Relaxed surfaces of NiTeO4 (P21/c)

Miller indices refer to the conventional cell with roughly a = 5.5 Å, b = 4.7 Å, c = 5.6 Å, beta = 113.3°. A slab's termination, or an adsorbate's site, needn't be the most stable one. Unless it was free, the lattice is the bulk crystal's, which may come from another functional.

A (100) slab with H2O added as an adsorbate (2 H, 8 Ni, 33 O and 8 Te atoms), relaxed in r2SCAN with the first 14 atoms held:
51
Lattice="4.6484 5.5748 0 -4.6484 5.5748 0 0 0 24.3946" pbc="T T F"
Ni -0.188 5.694 6.298
Ni 4.46 5.694 6.298
O -0.781 3.981 6.74
O -1.491 6.84 6.739
O 3.157 6.84 6.739
O -0.781 9.556 6.741
O -3.51 5.338 7.622
O 1.138 5.338 7.622
O 1.179 2.501 7.659
O 1.179 8.076 7.659
Te 0.028 3.854 8.423
Te -2.332 6.736 8.41
Te 2.316 6.736 8.411
Te 0.028 9.429 8.423
O -1.08 2.443 9.215
O -1.244 5.224 9.16
O 3.404 5.224 9.157
O -1.078 8.015 9.212
O 0.899 3.806 10.074
O -3.196 6.588 10.07
O 1.452 6.581 10.066
O 0.901 9.384 10.073
Ni -2.292 5.01 10.932
Ni 2.352 4.999 10.914
Ni 0.017 2.209 10.969
Ni 0.031 7.773 10.969
O -1.434 3.401 11.829
O -0.855 6.187 11.832
O 3.778 6.193 11.815
O -1.431 8.958 11.802
O -3.372 4.809 12.71
O 1.273 4.769 12.685
O 1.059 7.584 12.731
O 1.057 2.006 12.76
Te -0.02 0.48 13.475
Te -2.3 3.345 13.487
Te 2.361 3.345 13.457
Te 0.009 6.047 13.494
O 3.569 4.648 14.201
O -1.114 4.683 14.244
O -1.221 1.843 14.258
O -1.227 7.418 14.254
O 0.855 6.008 15.138
O 1.608 3.27 15.192
O -3.889 5.981 15.204
O 1.538 8.807 15.162
Ni -2.525 7.089 15.598
Ni 2.198 7.146 15.76
H 3.935 5.552 16.336
H 2.556 4.863 16.36
O 3.041 5.622 16.742

A (100) slab with H2O added as an adsorbate (2 H, 8 Ni, 33 O and 8 Te atoms), relaxed in r2SCAN with the first 14 atoms held:
51
Lattice="4.6484 5.5748 0 -4.6484 5.5748 0 0 0 24.3946" pbc="T T F"
Ni -0.188 5.694 6.298
Ni 4.46 5.694 6.298
O -0.781 3.981 6.74
O -1.491 6.84 6.739
O 3.157 6.84 6.739
O -0.781 9.556 6.741
O -3.51 5.338 7.622
O 1.138 5.338 7.622
O 1.179 2.501 7.659
O 1.179 8.076 7.659
Te 0.028 3.854 8.423
Te -2.332 6.736 8.41
Te 2.316 6.736 8.411
Te 0.028 9.429 8.423
O -1.08 2.442 9.214
O -1.245 5.223 9.159
O 3.403 5.224 9.157
O -1.078 8.015 9.211
O 0.898 3.806 10.074
O -3.196 6.588 10.069
O 1.452 6.582 10.066
O 0.9 9.383 10.073
Ni -2.292 5.008 10.932
Ni 2.352 5 10.915
Ni 0.017 2.209 10.968
Ni 0.03 7.772 10.968
O -1.435 3.398 11.829
O -0.857 6.186 11.831
O 3.782 6.191 11.816
O -1.434 8.957 11.799
O -3.369 4.807 12.709
O 1.274 4.771 12.685
O 1.056 7.584 12.732
O 1.056 2.009 12.762
Te -0.014 0.48 13.475
Te -2.3 3.341 13.489
Te 2.362 3.345 13.456
Te 0.007 6.046 13.492
O 3.574 4.646 14.197
O -1.113 4.678 14.242
O -1.222 1.836 14.257
O -1.233 7.417 14.254
O 0.848 6.009 15.137
O 1.617 3.283 15.196
O -3.879 5.985 15.202
O 1.541 8.801 15.165
Ni -2.525 7.1 15.61
Ni 2.199 7.134 15.759
H 2.508 4.848 16.287
H 3.903 5.496 16.336
O 3.003 5.578 16.717

A (100) slab with NH3 added as an adsorbate (3 H, 1 N, 8 Ni, 32 O and 8 Te atoms), relaxed in r2SCAN with the first 14 atoms held:
52
Lattice="4.6484 5.5748 0 -4.6484 5.5748 0 0 0 24.3946" pbc="T T F"
Ni -0.188 5.694 6.298
Ni 4.46 5.694 6.298
O -0.781 3.981 6.74
O -1.491 6.84 6.739
O 3.157 6.84 6.739
O -0.781 9.556 6.741
O -3.51 5.338 7.622
O 1.138 5.338 7.622
O 1.179 2.501 7.659
O 1.179 8.076 7.659
Te 0.028 3.854 8.423
Te -2.332 6.736 8.41
Te 2.316 6.736 8.411
Te 0.028 9.429 8.423
O -1.078 2.441 9.214
O -1.247 5.222 9.159
O 3.402 5.223 9.156
O -1.077 8.015 9.211
O 0.898 3.807 10.074
O -3.195 6.588 10.07
O 1.452 6.584 10.067
O 0.9 9.385 10.074
Ni -2.294 5.005 10.931
Ni 2.351 4.999 10.913
Ni 0.018 2.206 10.968
Ni 0.029 7.774 10.967
O -1.43 3.396 11.829
O -0.859 6.186 11.826
O 3.778 6.189 11.815
O -1.431 8.96 11.8
O -3.381 4.791 12.702
O 1.265 4.764 12.677
O 1.064 7.576 12.725
O 1.061 1.997 12.753
Te -0.018 0.473 13.474
Te -2.299 3.336 13.486
Te 2.357 3.347 13.454
Te 0.007 6.046 13.485
O -1.123 4.687 14.239
O 3.55 4.659 14.209
O -1.21 7.436 14.247
O -1.218 1.834 14.266
O 0.848 6.005 15.131
O 1.595 3.252 15.183
O -3.849 5.959 15.181
O 1.541 8.792 15.162
Ni -2.508 7.076 15.57
Ni 2.194 7.136 15.776
H 2.439 4.814 16.424
H 3.935 5.481 16.481
N 2.97 5.607 16.797
H 2.939 5.585 17.808

A (100) slab (8 Ni, 32 O and 8 Te atoms), relaxed in r2SCAN with the first 14 atoms held:
48
Lattice="4.6484 5.5748 0 -4.6484 5.5748 0 0 0 24.3946" pbc="T T F"
Ni -0.188 5.694 6.298
Ni 4.46 5.694 6.298
O -0.781 3.981 6.74
O -1.491 6.84 6.739
O 3.157 6.84 6.739
O -0.781 9.556 6.741
O -3.51 5.338 7.622
O 1.138 5.338 7.622
O 1.179 2.501 7.659
O 1.179 8.076 7.659
Te 0.028 3.854 8.423
Te -2.332 6.736 8.41
Te 2.316 6.736 8.411
Te 0.028 9.429 8.423
O -1.079 2.442 9.214
O -1.246 5.223 9.158
O 3.403 5.223 9.158
O -1.078 8.016 9.213
O 0.901 3.807 10.073
O -3.198 6.585 10.066
O 1.451 6.585 10.067
O 0.901 9.382 10.073
Ni -2.298 5.005 10.921
Ni 2.351 5.005 10.922
Ni 0.026 2.201 10.97
Ni 0.025 7.777 10.971
O -1.424 3.399 11.819
O -0.874 6.196 11.825
O 3.774 6.196 11.826
O -1.425 8.973 11.818
O 1.076 1.984 12.734
O -3.402 4.767 12.679
O 1.246 4.765 12.678
O 1.075 7.561 12.735
Te -0.008 0.47 13.482
Te -2.296 3.352 13.47
Te 2.351 3.352 13.469
Te -0.008 6.045 13.481
O -1.144 4.704 14.233
O 3.505 4.703 14.232
O -1.19 1.866 14.27
O -1.189 7.441 14.27
O 1.544 3.225 15.152
O -3.818 5.942 15.155
O 0.833 5.942 15.153
O 1.544 8.802 15.152
Ni -2.513 7.087 15.596
Ni 2.134 7.089 15.596
